Relaxed structures from a DFT study of NH on P's site in free-standing monolayer phosphorene

They can include metastable forms and reference structures, such as a clean host or a free molecule. Learned potentials proposed many of the starting structures, and made any amorphous part.

A slab (HNP143, net moment 1 μB), relaxed in r2SCAN+rVV10:
145
Lattice="19.7268 0 0 0 27.5215 0 0 0 18" pbc="T T F"
P 0.001 26.85 7.738
P 0 4.325 7.948
P 1.721 25.476 7.874
P 18.007 25.476 7.873
P 1.614 2.83 7.975
P 18.114 2.83 7.975
P 0.001 22.46 8.044
P 3.219 27.095 8.004
P 16.509 27.095 8.004
P 4.905 2.703 8.078
P 14.823 2.703 8.078
P 9.864 4.146 8.148
P 3.312 4.226 8.051
P 6.573 4.152 8.125
P 13.155 4.152 8.125
P 16.416 4.226 8.052
P 1.653 7.33 8.123
P 4.938 7.311 8.132
P 8.22 7.289 8.149
P 11.508 7.289 8.149
P 14.79 7.311 8.132
P 18.075 7.33 8.123
P 0.001 8.787 8.136
P 3.301 8.789 8.144
P 16.427 8.789 8.144
P 0.001 17.918 8.135
P 3.294 17.922 8.142
P 16.434 17.922 8.142
P 1.662 21.007 8.086
P 4.952 21.026 8.121
P 14.776 21.026 8.121
P 18.066 21.007 8.086
P 8.225 21.059 8.137
P 11.503 21.059 8.137
P 3.304 22.482 8.086
P 6.576 22.521 8.111
P 9.864 22.532 8.128
P 13.152 22.521 8.112
P 16.424 22.482 8.086
P 4.917 25.679 8.082
P 8.215 25.678 8.119
P 11.513 25.678 8.119
P 14.811 25.68 8.082
P 6.561 27.144 8.118
P 9.864 27.145 8.144
P 13.167 27.144 8.119
P 8.213 2.68 8.151
P 11.515 2.68 8.151
P 6.587 8.772 8.156
P 9.864 8.756 8.164
P 13.141 8.772 8.156
P 1.646 11.881 8.168
P 4.937 11.879 8.17
P 8.222 11.877 8.172
P 11.506 11.877 8.172
P 14.791 11.879 8.171
P 18.081 11.881 8.168
P 0.001 13.347 8.161
P 3.292 13.347 8.165
P 6.581 13.348 8.171
P 9.864 13.347 8.174
P 13.147 13.348 8.171
P 16.436 13.348 8.165
P 1.649 16.453 8.151
P 4.939 16.455 8.159
P 8.224 16.458 8.165
P 11.504 16.458 8.165
P 14.789 16.455 8.159
P 18.079 16.453 8.151
P 6.581 17.926 8.154
P 9.864 17.93 8.155
P 13.147 17.927 8.154
H 0 27.302 9.089
P 1.626 24.82 10.009
P 18.102 24.82 10.008
P 3.07 0.446 10.096
P 16.659 0.446 10.096
P 1.481 2.092 10.105
P 18.247 2.091 10.106
P 0.001 5.013 10.09
P 0.001 23.339 10.097
P 6.497 0.414 10.211
P 9.864 0.413 10.245
P 13.231 0.414 10.211
P 4.798 1.857 10.156
P 8.182 1.876 10.244
P 11.546 1.876 10.244
P 14.931 1.857 10.156
P 3.283 4.992 10.162
P 6.562 4.977 10.214
P 9.864 4.976 10.232
P 13.166 4.977 10.214
P 16.445 4.992 10.163
P 8.213 6.442 10.23
P 11.514 6.442 10.23
P 1.648 6.466 10.201
P 4.927 6.459 10.211
P 14.8 6.46 10.211
P 18.08 6.466 10.201
P 0.001 9.586 10.236
P 3.292 9.585 10.244
P 16.436 9.585 10.244
P 0.001 14.176 10.249
P 1.645 15.644 10.246
P 18.083 15.644 10.246
P 0.001 18.762 10.214
P 3.29 18.764 10.223
P 6.582 18.763 10.238
P 9.864 18.773 10.238
P 13.146 18.763 10.238
P 16.438 18.764 10.223
P 1.644 20.233 10.192
P 4.937 20.232 10.219
P 8.219 20.241 10.23
P 11.509 20.241 10.23
P 14.791 20.232 10.219
P 18.084 20.233 10.193
P 3.273 23.353 10.157
P 6.559 23.376 10.188
P 9.864 23.377 10.208
P 13.169 23.376 10.189
P 16.455 23.353 10.157
P 4.904 24.837 10.165
P 8.209 24.841 10.201
P 11.519 24.841 10.201
P 14.824 24.837 10.165
N 0.001 1.429 10.262
P 6.579 9.579 10.252
P 9.864 9.575 10.256
P 13.149 9.579 10.252
P 8.223 11.048 10.26
P 11.505 11.048 10.261
P 1.646 11.053 10.255
P 4.937 11.053 10.259
P 14.791 11.053 10.259
P 18.082 11.053 10.255
P 3.289 14.175 10.253
P 6.578 14.174 10.26
P 9.864 14.172 10.263
P 13.15 14.174 10.26
P 16.439 14.175 10.253
P 4.934 15.644 10.253
P 8.222 15.644 10.258
P 11.506 15.644 10.258
P 14.794 15.644 10.253

A slab (HNP143, net moment 1 μB), relaxed in r2SCAN+rVV10:
145
Lattice="19.7268 0 0 0 27.5215 0 0 0 18" pbc="T T F"
P 18.195 2.64 7.504
P 1.685 25.557 7.71
P 3.346 27.027 7.687
P 1.602 2.682 7.778
P 4.95 2.686 7.849
P 0.015 4.208 7.773
P 0.006 17.925 7.846
P 3.295 17.925 7.842
P 6.586 17.924 7.848
P 1.66 21.044 7.815
P 4.961 21.026 7.819
P 8.256 21.029 7.828
P 11.551 21.06 7.844
P 14.831 21.079 7.849
P 18.095 21.056 7.826
P 0.016 22.518 7.807
P 3.319 22.498 7.807
P 6.61 22.495 7.81
P 9.892 22.511 7.832
P 13.186 22.543 7.85
P 16.474 22.55 7.843
P 5.002 25.575 7.76
P 8.267 25.631 7.827
P 6.611 27.082 7.815
P 0.138 27.155 7.833
P 8.236 2.718 7.92
P 3.274 4.109 7.903
P 6.58 4.178 7.911
P 1.62 7.26 7.912
P 4.898 7.258 7.937
P 3.261 8.735 7.923
P 6.546 8.725 7.944
P 19.684 8.71 7.937
P 1.633 11.861 7.891
P 4.92 11.861 7.898
P 8.206 11.864 7.903
P 11.492 11.869 7.905
P 14.785 11.863 7.918
P 18.073 11.861 7.908
P 3.278 13.331 7.88
P 6.563 13.333 7.885
P 9.849 13.338 7.887
P 13.142 13.334 7.893
P 16.431 13.331 7.893
P 19.717 13.331 7.884
P 1.65 16.455 7.853
P 4.939 16.455 7.854
P 8.232 16.457 7.86
P 11.52 16.459 7.864
P 14.804 16.456 7.865
P 18.088 16.456 7.86
P 9.877 17.928 7.853
P 13.165 17.929 7.856
P 16.447 17.927 7.854
P 11.537 25.641 7.853
P 14.846 25.706 7.865
P 18.155 25.762 7.866
P 9.895 27.116 7.862
P 13.16 27.133 7.928
P 16.477 27.205 7.863
P 11.554 2.762 8.032
P 9.877 4.191 8.011
P 8.197 7.265 7.972
P 11.481 7.274 8.011
P 14.777 7.285 8.05
P 18.02 7.253 8.018
P 9.837 8.74 7.961
P 13.121 8.747 7.966
P 16.412 8.756 7.969
P 14.733 2.692 8.089
P 13.178 4.256 8.11
P 16.527 3.892 8.527
N 0.281 0.418 9.369
P 17.736 2.389 9.652
P 3.289 0.323 9.769
P 1.475 1.619 9.771
P 1.69 24.81 9.821
P 6.556 0.35 9.92
P 16.5 0.548 9.928
P 4.897 1.807 9.904
P 19.663 4.939 9.943
P 1.644 15.648 9.949
P 4.928 15.648 9.95
P 0.015 18.768 9.928
P 3.301 18.764 9.924
P 6.593 18.756 9.932
P 9.887 18.763 9.937
P 13.176 18.77 9.939
P 16.458 18.768 9.937
P 1.66 20.236 9.911
P 4.951 20.228 9.917
P 8.239 20.227 9.924
P 11.531 20.236 9.933
P 14.82 20.241 9.935
P 18.101 20.238 9.919
P 3.324 23.331 9.89
P 6.605 23.325 9.896
P 9.89 23.324 9.923
P 0.039 23.357 9.885
P 13.199 23.371 9.938
P 16.496 23.394 9.93
P 4.968 24.798 9.868
P 8.248 24.794 9.913
P 11.524 24.806 9.934
P 14.843 24.852 9.94
P 18.151 24.858 9.921
P 9.837 0.375 9.971
P 8.187 1.833 9.98
P 3.247 4.915 9.997
P 6.538 4.961 10.016
P 1.603 6.386 9.979
P 4.876 6.41 10.021
P 3.265 9.578 10.004
P 6.55 9.586 10.019
P 9.838 9.604 10.032
P 13.124 9.617 10.039
P 16.423 9.615 10.044
P 19.713 9.582 10.012
P 1.627 11.051 9.985
P 4.907 11.053 9.994
P 8.188 11.064 10.001
P 11.48 11.08 10.005
P 14.774 11.081 10.024
P 18.082 11.066 10.01
P 0.001 14.177 9.965
P 3.285 14.177 9.962
P 6.572 14.18 9.965
P 9.86 14.181 9.969
P 13.149 14.179 9.974
P 16.44 14.179 9.973
P 11.507 15.649 9.959
P 14.796 15.647 9.96
P 18.085 15.647 9.955
P 8.217 15.65 9.955
P 13.084 0.301 10.061
P 11.487 1.828 10.081
P 14.699 1.786 10.126
P 9.827 5 10.103
P 8.165 6.452 10.065
P 11.445 6.502 10.122
P 18.109 6.524 10.141
P 13.141 5.091 10.2
P 14.707 6.668 10.206
H 19.705 27.425 10.192
P 16.347 5.265 10.496

A slab (HNP143, charge +1), relaxed in HSE06:
145
Lattice="19.7035 0 0 0 27.4992 0 0 0 18" pbc="T T F"
P 18.07 2.828 7.504
P 1.64 2.749 7.559
P 0.03 4.261 7.637
P 4.907 2.682 7.748
P 14.792 2.686 7.736
P 3.298 4.182 7.723
P 16.38 4.213 7.719
P 3.282 27.041 7.672
P 16.432 27.027 7.697
P 0.014 27.133 7.66
P 8.202 2.66 7.812
P 11.493 2.66 7.813
P 6.567 4.138 7.789
P 9.847 4.13 7.812
P 13.127 4.139 7.785
P 1.643 7.308 7.778
P 4.924 7.273 7.809
P 8.209 7.258 7.827
P 11.492 7.26 7.827
P 14.778 7.285 7.809
P 18.056 7.323 7.764
P 6.572 8.733 7.832
P 9.849 8.729 7.838
P 13.126 8.739 7.831
P 0.004 8.782 7.796
P 3.297 8.761 7.81
P 16.402 8.776 7.804
P 1.645 11.877 7.845
P 18.06 11.879 7.845
P 1.645 21.035 7.841
P 18.066 21.034 7.842
P 0.003 22.503 7.841
P 3.279 22.513 7.834
P 6.572 22.521 7.848
P 16.429 22.508 7.836
P 1.597 25.626 7.79
P 4.94 25.584 7.765
P 8.211 25.639 7.825
P 11.495 25.641 7.828
P 14.763 25.587 7.772
P 18.125 25.622 7.784
P 6.551 27.093 7.792
P 9.852 27.112 7.832
P 13.151 27.098 7.798
P 4.93 11.869 7.854
P 8.211 11.864 7.86
P 11.492 11.866 7.86
P 14.773 11.873 7.854
P 0.001 13.345 7.853
P 3.29 13.342 7.857
P 6.573 13.336 7.865
P 9.851 13.335 7.868
P 13.129 13.339 7.865
P 16.414 13.343 7.857
P 1.646 16.457 7.864
P 4.932 16.459 7.869
P 8.212 16.463 7.875
P 11.493 16.462 7.876
P 14.774 16.458 7.87
P 18.061 16.456 7.864
P 0.002 17.923 7.864
P 3.288 17.926 7.866
P 6.571 17.931 7.872
P 9.853 17.933 7.877
P 13.135 17.93 7.873
P 16.418 17.925 7.867
P 14.779 21.049 7.854
P 4.929 21.052 7.852
P 8.215 21.054 7.861
P 11.494 21.054 7.863
P 9.854 22.527 7.855
P 13.138 22.519 7.854
N 19.701 0.711 9.132
P 18.276 1.602 9.335
P 1.403 1.751 9.551
P 3.158 0.364 9.723
P 16.496 0.338 9.773
P 4.807 1.875 9.827
P 14.872 1.897 9.824
P 3.259 4.95 9.826
P 16.447 4.974 9.817
P 19.697 4.984 9.756
P 1.639 6.44 9.839
P 18.07 6.46 9.821
P 6.49 0.407 9.875
P 9.847 0.407 9.918
P 13.201 0.414 9.881
P 8.168 1.87 9.9
P 11.521 1.876 9.903
P 6.553 4.946 9.873
P 9.849 4.946 9.892
P 13.149 4.95 9.869
P 4.909 6.415 9.875
P 8.201 6.414 9.898
P 11.497 6.415 9.896
P 14.787 6.426 9.876
P 6.565 9.549 9.914
P 9.851 9.547 9.919
P -0.001 9.566 9.887
P 3.282 9.558 9.898
P 13.136 9.554 9.913
P 16.42 9.565 9.894
P 1.644 11.032 9.914
P 4.927 11.023 9.923
P 8.209 11.017 9.929
P 11.491 11.02 9.93
P 14.774 11.029 9.923
P 18.061 11.035 9.913
P 0.001 14.159 9.933
P 3.286 14.159 9.937
P 6.569 14.158 9.944
P 9.852 14.159 9.947
P 13.134 14.159 9.944
P 16.419 14.159 9.937
P 1.644 15.628 9.939
P 4.928 15.629 9.944
P 8.21 15.629 9.95
P 11.493 15.629 9.95
P 14.777 15.629 9.944
P 18.062 15.628 9.939
P 0.003 18.757 9.937
P 3.287 18.759 9.94
P 6.568 18.768 9.945
P 13.138 18.765 9.946
P 16.421 18.757 9.941
P 1.644 20.226 9.924
P 4.924 20.236 9.933
P 8.211 20.237 9.942
P 11.496 20.235 9.943
P 14.784 20.231 9.935
P 18.064 20.225 9.925
P 0.008 23.347 9.91
P 3.272 23.37 9.898
P 6.56 23.366 9.917
P 9.853 23.369 9.926
P 13.145 23.365 9.923
P 16.441 23.367 9.898
P 1.627 24.838 9.888
P 4.915 24.836 9.869
P 8.205 24.837 9.91
P 11.501 24.836 9.913
P 14.796 24.829 9.87
P 18.089 24.83 9.878
P 9.853 18.766 9.951
H 18.537 2.356 10.496

A slab (HNP143, charge +1), relaxed in HSE06:
145
Lattice="19.7035 0 0 0 27.4992 0 0 0 18" pbc="T T F"
P 0 26.499 7.556
P 0 4.233 8.042
P 1.621 2.735 8.09
P 4.89 2.663 8.133
P 14.814 2.663 8.132
P 18.083 2.735 8.089
P 3.29 4.171 8.095
P 16.414 4.17 8.095
P 1.647 7.304 8.085
P 4.931 7.283 8.107
P 8.209 7.259 8.125
P 11.495 7.259 8.124
P 14.773 7.283 8.106
P 18.057 7.304 8.085
P 6.579 8.742 8.115
P 9.852 8.726 8.125
P 13.125 8.742 8.114
P 0 8.771 8.1
P 3.297 8.764 8.104
P 16.407 8.764 8.104
P 1.645 11.878 8.111
P 4.93 11.876 8.115
P 8.213 11.873 8.117
P 11.491 11.873 8.117
P 14.774 11.876 8.114
P 18.059 11.878 8.111
P 0 13.344 8.122
P 3.288 13.344 8.122
P 6.572 13.344 8.12
P 9.852 13.346 8.121
P 13.131 13.344 8.12
P 16.416 13.344 8.121
P 1.646 16.473 8.119
P 4.934 16.475 8.127
P 8.214 16.479 8.136
P 11.49 16.479 8.136
P 14.77 16.475 8.127
P 18.058 16.473 8.119
P 3.206 26.976 8.114
P 16.498 26.976 8.113
P 8.2 2.634 8.199
P 11.504 2.634 8.199
P 6.56 4.105 8.152
P 9.852 4.099 8.164
P 13.144 4.105 8.152
P 0 17.935 8.153
P 3.289 17.94 8.152
P 6.572 17.949 8.155
P 13.132 17.949 8.155
P 16.415 17.94 8.151
P 9.852 17.954 8.16
P 1.647 21.087 8.203
P 4.931 21.08 8.218
P 8.209 21.078 8.225
P 11.494 21.078 8.225
P 14.773 21.08 8.217
P 18.057 21.087 8.203
P 9.852 22.548 8.246
P 1.665 25.385 8.221
P 18.039 25.385 8.221
P 4.922 25.585 8.238
P 8.204 25.626 8.246
P 11.5 25.626 8.246
P 14.782 25.585 8.237
P 6.541 27.081 8.223
P 9.852 27.096 8.242
P 13.163 27.081 8.223
P 0 22.53 8.339
P 3.286 22.544 8.3
P 16.417 22.544 8.299
P 6.571 22.551 8.255
P 13.132 22.551 8.254
H 0 0.368 9.356
N 0 1.093 10.071
P 0 5.018 10.135
P 3.084 0.393 10.178
P 16.62 0.393 10.177
P 4.784 1.833 10.209
P 14.92 1.834 10.208
P 1.488 1.977 10.192
P 18.215 1.978 10.192
P 3.276 5.002 10.173
P 6.55 4.974 10.211
P 9.852 4.966 10.221
P 13.154 4.974 10.21
P 16.428 5.002 10.172
P 8.205 6.432 10.203
P 11.499 6.432 10.203
P 1.645 6.479 10.16
P 4.923 6.46 10.185
P 14.781 6.46 10.185
P 18.059 6.48 10.16
P 0 9.579 10.184
P 3.287 9.578 10.186
P 6.571 9.573 10.19
P 9.852 9.57 10.196
P 13.133 9.573 10.19
P 16.417 9.578 10.185
P 1.644 11.046 10.184
P 4.931 11.045 10.189
P 8.213 11.041 10.192
P 11.491 11.041 10.192
P 14.773 11.045 10.188
P 18.06 11.046 10.184
P 0 14.167 10.201
P 3.286 14.166 10.201
P 6.571 14.165 10.2
P 9.852 14.166 10.201
P 13.133 14.165 10.199
P 16.417 14.166 10.201
P 1.643 15.632 10.19
P 4.929 15.633 10.198
P 8.211 15.635 10.206
P 11.493 15.635 10.206
P 14.775 15.634 10.198
P 18.061 15.632 10.19
P 0 18.733 10.241
P 3.29 18.728 10.243
P 6.571 18.735 10.248
P 13.133 18.735 10.248
P 16.414 18.728 10.242
P 6.494 0.407 10.294
P 9.852 0.409 10.322
P 13.21 0.407 10.293
P 8.174 1.874 10.297
P 11.531 1.874 10.296
P 9.852 18.738 10.254
P 1.646 20.186 10.262
P 4.926 20.201 10.277
P 8.21 20.209 10.284
P 11.494 20.209 10.284
P 14.777 20.201 10.277
P 18.058 20.186 10.262
P 6.568 23.354 10.342
P 9.852 23.354 10.331
P 13.136 23.354 10.342
P 4.922 24.828 10.343
P 8.21 24.827 10.333
P 11.495 24.827 10.333
P 14.782 24.828 10.342
P 0 23.268 10.444
P 3.307 23.321 10.39
P 16.397 23.32 10.389
P 1.623 24.737 10.361
P 18.08 24.737 10.36

A slab (HNP143, net moment 1 μB), relaxed in HSE06:
145
Lattice="19.7035 0 0 0 27.4992 0 0 0 18" pbc="T T F"
P -0.001 26.642 7.597
P 1.694 25.419 8.113
P 18.008 25.417 8.112
P 1.62 2.779 8.217
P 18.085 2.778 8.214
P 0.001 4.275 8.202
P 1.656 21.011 8.241
P 18.048 21.011 8.241
P 4.91 25.64 8.237
P 14.793 25.639 8.236
P 3.201 27.041 8.161
P 16.502 27.04 8.159
P 4.892 2.695 8.267
P 8.2 2.67 8.326
P 11.503 2.669 8.325
P 14.812 2.695 8.264
P 6.559 4.139 8.307
P 9.852 4.132 8.32
P 13.144 4.139 8.305
P 3.293 4.205 8.253
P 16.412 4.204 8.251
P 1.648 7.316 8.265
P 4.931 7.294 8.288
P 8.21 7.272 8.305
P 11.493 7.272 8.304
P 14.773 7.294 8.285
P 18.056 7.316 8.264
P 9.852 8.739 8.309
P 0 8.781 8.279
P 3.298 8.775 8.285
P 6.579 8.753 8.301
P 13.125 8.753 8.299
P 16.406 8.776 8.283
P 1.644 11.874 8.296
P 4.93 11.872 8.302
P 8.212 11.869 8.306
P 11.491 11.869 8.306
P 14.773 11.872 8.301
P 18.06 11.874 8.295
P 0 13.341 8.299
P 3.288 13.341 8.302
P 6.572 13.34 8.307
P 9.852 13.339 8.308
P 13.131 13.34 8.306
P 16.416 13.341 8.301
P 1.645 16.444 8.29
P 4.932 16.447 8.297
P 14.771 16.447 8.296
P 18.058 16.444 8.289
P 8.213 16.451 8.303
P 11.49 16.451 8.302
P 0 17.91 8.284
P 3.289 17.913 8.288
P 6.572 17.919 8.297
P 9.852 17.923 8.298
P 13.132 17.919 8.296
P 16.415 17.913 8.287
P 4.939 21.023 8.278
P 8.212 21.045 8.288
P 11.491 21.045 8.287
P 14.765 21.023 8.277
P 0 22.466 8.252
P 3.294 22.485 8.256
P 6.567 22.509 8.27
P 9.852 22.517 8.28
P 13.136 22.508 8.27
P 16.41 22.484 8.256
P 8.204 25.653 8.273
P 11.499 25.653 8.272
P 6.546 27.115 8.274
P 9.852 27.121 8.301
P 13.157 27.115 8.273
H 0.001 0.395 9.398
P 3.083 0.392 10.245
P 16.62 0.392 10.243
N 0 1.093 10.154
P 1.612 24.771 10.25
P 18.091 24.771 10.249
P 4.79 1.828 10.325
P 14.914 1.828 10.322
P 1.483 1.972 10.3
P 18.22 1.972 10.298
P 0 5.029 10.306
P 3.275 5.007 10.341
P 16.429 5.006 10.339
P 1.645 6.489 10.338
P 18.058 6.489 10.337
P 1.644 20.215 10.329
P 18.06 20.215 10.329
P 0 23.284 10.323
P 3.279 23.328 10.325
P 16.424 23.328 10.325
P 6.553 23.357 10.338
P 9.852 23.357 10.349
P 13.15 23.356 10.337
P 4.902 24.819 10.317
P 8.201 24.821 10.344
P 11.502 24.821 10.344
P 14.801 24.819 10.316
P 6.493 0.392 10.362
P 9.852 0.396 10.395
P 13.211 0.392 10.361
P 8.172 1.857 10.403
P 11.532 1.857 10.402
P 6.552 4.98 10.377
P 9.852 4.972 10.388
P 13.152 4.979 10.375
P 8.205 6.439 10.379
P 11.499 6.439 10.378
P 4.923 6.465 10.362
P 14.781 6.465 10.359
P 0 9.58 10.365
P 3.286 9.58 10.369
P 6.57 9.575 10.378
P 9.852 9.571 10.383
P 13.134 9.575 10.377
P 16.417 9.579 10.367
P 1.643 11.049 10.371
P 4.93 11.047 10.378
P 8.212 11.042 10.382
P 11.492 11.042 10.381
P 14.774 11.047 10.376
P 18.06 11.048 10.37
P 0 14.163 10.376
P 3.285 14.163 10.379
P 6.57 14.163 10.383
P 9.852 14.163 10.385
P 13.134 14.163 10.382
P 16.419 14.163 10.378
P 1.642 15.632 10.37
P 4.927 15.632 10.377
P 8.211 15.633 10.382
P 11.493 15.633 10.382
P 14.776 15.632 10.376
P 18.061 15.632 10.37
P 0 18.749 10.352
P 3.285 18.747 10.359
P 6.572 18.748 10.371
P 13.131 18.748 10.371
P 16.418 18.747 10.358
P 9.852 18.757 10.372
P 4.929 20.216 10.359
P 8.209 20.224 10.367
P 11.495 20.224 10.366
P 14.775 20.215 10.359

A slab (HNP143, net moment 1 μB), relaxed in HSE06:
145
Lattice="19.7035 0 0 0 27.4992 0 0 0 18" pbc="T T F"
P 16.355 26.972 7.743
P 14.698 25.528 7.817
P 18.009 25.499 7.785
P 13.098 27.043 7.843
P 8.246 2.727 7.931
P 11.53 2.713 7.891
P 14.817 2.69 7.885
P 18.142 2.653 7.885
P 3.35 4.213 7.929
P 9.893 4.189 7.925
P 13.182 4.175 7.911
P 8.244 7.298 7.948
P 1.631 16.449 7.948
P 8.189 16.45 7.948
P 11.473 16.447 7.944
P 14.762 16.446 7.942
P 18.05 16.447 7.943
P 3.27 17.919 7.944
P 6.548 17.92 7.943
P 9.83 17.917 7.938
P 13.116 17.914 7.934
P 16.405 17.914 7.932
P 19.691 17.916 7.938
P 1.627 21.041 7.923
P 8.154 21.045 7.928
P 11.441 21.013 7.912
P 14.735 21.002 7.903
P 18.038 21.022 7.906
P 4.879 21.068 7.942
P 3.241 22.54 7.94
P 6.523 22.529 7.932
P 9.809 22.497 7.909
P 13.09 22.472 7.888
P 16.377 22.471 7.891
P 19.68 22.497 7.902
P 8.154 25.632 7.909
P 11.437 25.597 7.872
P 6.537 27.132 7.943
P 9.815 27.085 7.888
P 19.542 27.096 7.907
P 4.976 2.729 7.968
P 16.496 4.111 7.967
P 0.046 4.162 7.962
P 6.611 4.201 7.951
P 1.667 7.285 7.965
P 4.959 7.302 7.959
P 11.528 7.285 7.953
P 14.816 7.272 7.958
P 18.085 7.276 7.972
P 0.019 8.747 7.97
P 13.176 8.743 7.963
P 16.447 8.748 7.966
P 3.305 8.76 7.962
P 6.603 8.772 7.951
P 9.89 8.761 7.955
P 1.648 11.865 7.964
P 4.933 11.866 7.962
P 8.219 11.868 7.959
P 11.504 11.868 7.958
P 14.785 11.867 7.961
P 18.069 11.865 7.964
P 0.005 13.334 7.96
P 3.289 13.334 7.96
P 6.574 13.335 7.958
P 9.86 13.337 7.956
P 13.144 13.337 7.956
P 16.427 13.335 7.959
P 4.91 16.449 7.95
P 1.573 25.742 7.978
P 4.843 25.717 7.968
P 3.215 27.215 8.017
P 1.716 2.735 8.1
N 19.378 0.37 9.437
P 16.394 0.29 9.816
P 13.148 0.362 9.925
P 18.201 1.573 9.853
P 14.815 1.802 9.926
P 14.727 24.777 9.922
P 18 24.775 9.893
P 6.611 0.438 10.02
P 9.876 0.405 9.966
P 8.261 1.894 10.003
P 11.533 1.853 9.953
P 16.465 4.947 10.044
P 0.024 4.985 10.032
P 3.343 5.018 10.012
P 6.611 5.017 10.031
P 9.892 4.99 10.011
P 13.173 4.962 10.001
P 11.542 6.446 10.023
P 14.822 6.419 10.027
P 18.082 6.448 10.049
P 1.672 6.455 10.037
P 4.975 6.497 10.038
P 8.261 6.473 10.024
P 0.016 9.575 10.045
P 3.301 9.577 10.04
P 6.591 9.58 10.033
P 9.875 9.577 10.034
P 13.158 9.572 10.038
P 16.436 9.575 10.042
P 1.657 11.045 10.042
P 4.944 11.046 10.039
P 8.232 11.048 10.037
P 11.517 11.044 10.035
P 14.795 11.046 10.039
P 18.076 11.044 10.042
P 3.28 14.163 10.034
P 6.564 14.162 10.033
P 9.848 14.165 10.031
P 13.132 14.168 10.03
P 16.416 14.167 10.032
P 19.699 14.165 10.033
P 1.637 15.633 10.028
P 4.921 15.631 10.029
P 8.203 15.633 10.027
P 11.487 15.636 10.025
P 14.773 15.637 10.023
P 18.057 15.636 10.025
P 13.105 18.744 10.007
P 16.397 18.75 10.003
P 3.26 18.755 10.017
P 6.536 18.758 10.014
P 9.818 18.751 10.011
P 19.681 18.753 10.008
P 1.617 20.224 10.003
P 4.895 20.229 10.015
P 8.178 20.225 10.007
P 11.462 20.215 9.998
P 14.747 20.213 9.991
P 18.037 20.221 9.991
P 9.807 23.332 9.98
P 13.088 23.31 9.957
P 16.364 23.305 9.96
P 19.653 23.328 9.971
P 3.229 23.384 10.016
P 6.516 23.366 10.004
P 1.561 24.832 10.016
P 4.878 24.846 10.026
P 8.175 24.815 9.987
P 11.456 24.79 9.956
P 3.297 0.538 10.103
P 4.999 1.929 10.061
P 1.837 2.182 10.219
H 19.7 27.367 10.257

A slab (HNP143, charge -1), relaxed in r2SCAN+rVV10:
145
Lattice="19.7268 0 0 0 27.5215 0 0 0 18" pbc="T T F"
P 16.373 26.947 7.646
P 14.706 25.512 7.735
P 18.032 25.476 7.721
P 13.112 27.035 7.741
P 11.546 2.728 7.789
P 14.849 2.718 7.775
P 18.152 2.683 7.822
P 9.902 4.2 7.833
P 13.2 4.19 7.817
P 13.105 22.468 7.835
P 16.397 22.479 7.845
P 11.444 25.595 7.8
P 9.82 27.082 7.814
P 19.549 27.09 7.825
P 4.973 2.732 7.936
P 8.254 2.738 7.855
P 3.338 4.219 7.922
P 6.607 4.2 7.893
P 16.521 4.151 7.871
P 1.674 7.264 7.921
P 4.976 7.312 7.884
P 8.254 7.323 7.858
P 11.546 7.308 7.861
P 14.839 7.288 7.875
P 18.117 7.276 7.906
P 0.035 8.741 7.91
P 3.305 8.752 7.902
P 6.612 8.799 7.871
P 9.905 8.783 7.871
P 13.199 8.763 7.877
P 16.481 8.755 7.89
P 1.654 11.873 7.894
P 4.94 11.877 7.887
P 8.233 11.887 7.882
P 11.523 11.889 7.877
P 14.81 11.885 7.882
P 18.097 11.876 7.89
P 0.012 13.346 7.895
P 3.294 13.346 7.895
P 6.582 13.35 7.889
P 16.456 13.35 7.889
P 9.875 13.358 7.883
P 13.167 13.357 7.884
P 1.636 16.469 7.9
P 4.915 16.468 7.901
P 8.197 16.466 7.894
P 11.489 16.463 7.886
P 14.786 16.464 7.884
P 18.079 16.467 7.891
P 3.276 17.941 7.904
P 6.555 17.939 7.899
P 9.842 17.932 7.889
P 13.135 17.929 7.883
P 16.431 17.933 7.883
P 19.72 17.939 7.895
P 11.452 21.012 7.869
P 14.757 21.003 7.861
P 18.072 21.044 7.877
P 1.632 21.071 7.909
P 4.879 21.09 7.922
P 8.158 21.054 7.894
P 6.529 22.545 7.908
P 9.819 22.499 7.863
P 19.708 22.528 7.892
P 3.246 22.57 7.929
P 8.155 25.631 7.86
P 6.541 27.137 7.897
P 0.082 4.131 7.976
P 4.828 25.746 7.974
P 1.582 25.767 7.989
P 3.21 27.248 8.096
P 1.738 2.703 8.231
N 19.296 0.275 9.382
P 16.406 0.262 9.72
P 13.173 0.368 9.82
H 0.467 0.563 9.836
P 18.191 1.529 9.769
P 14.847 1.794 9.815
P 9.905 0.411 9.89
P 8.293 1.897 9.934
P 11.56 1.854 9.855
P 9.908 5.008 9.927
P 13.19 4.976 9.919
P 8.277 6.492 9.944
P 11.56 6.461 9.939
P 9.823 23.345 9.942
P 13.103 23.32 9.91
P 16.383 23.327 9.917
P 11.473 24.802 9.902
P 14.738 24.789 9.862
P 18.011 24.812 9.863
P 6.642 0.45 9.967
P 5.024 1.921 10.033
P 0.016 4.986 10.039
P 3.367 5.019 10.006
P 6.626 5.039 9.975
P 16.481 4.961 9.972
P 14.837 6.434 9.955
P 1.682 6.452 10.015
P 4.987 6.518 9.975
P 18.101 6.459 9.999
P 0.021 9.58 9.993
P 3.311 9.581 9.988
P 6.608 9.595 9.967
P 9.892 9.594 9.964
P 13.178 9.588 9.966
P 16.46 9.584 9.978
P 1.664 11.05 9.984
P 4.953 11.054 9.976
P 8.249 11.067 9.97
P 11.536 11.06 9.964
P 14.819 11.057 9.97
P 18.104 11.051 9.98
P 0 14.171 9.984
P 3.286 14.168 9.986
P 6.574 14.167 9.981
P 9.864 14.172 9.975
P 13.153 14.176 9.974
P 16.441 14.174 9.978
P 1.643 15.639 9.987
P 4.929 15.637 9.987
P 8.215 15.638 9.981
P 11.505 15.644 9.976
P 14.796 15.645 9.975
P 18.084 15.643 9.98
P 13.123 18.747 9.972
P 3.264 18.766 9.995
P 6.545 18.766 9.988
P 9.83 18.755 9.978
P 16.42 18.759 9.97
P 19.706 18.767 9.984
P 1.621 20.238 9.994
P 4.903 20.24 10.003
P 8.19 20.231 9.983
P 11.477 20.219 9.967
P 14.766 20.22 9.962
P 18.059 20.234 9.971
P 3.228 23.411 10.018
P 6.529 23.377 9.993
P 19.667 23.361 9.972
P 8.19 24.827 9.955
P 1.557 24.868 10.037
P 4.892 24.865 10.035
P 3.302 0.58 10.199
P 1.804 2.143 10.354
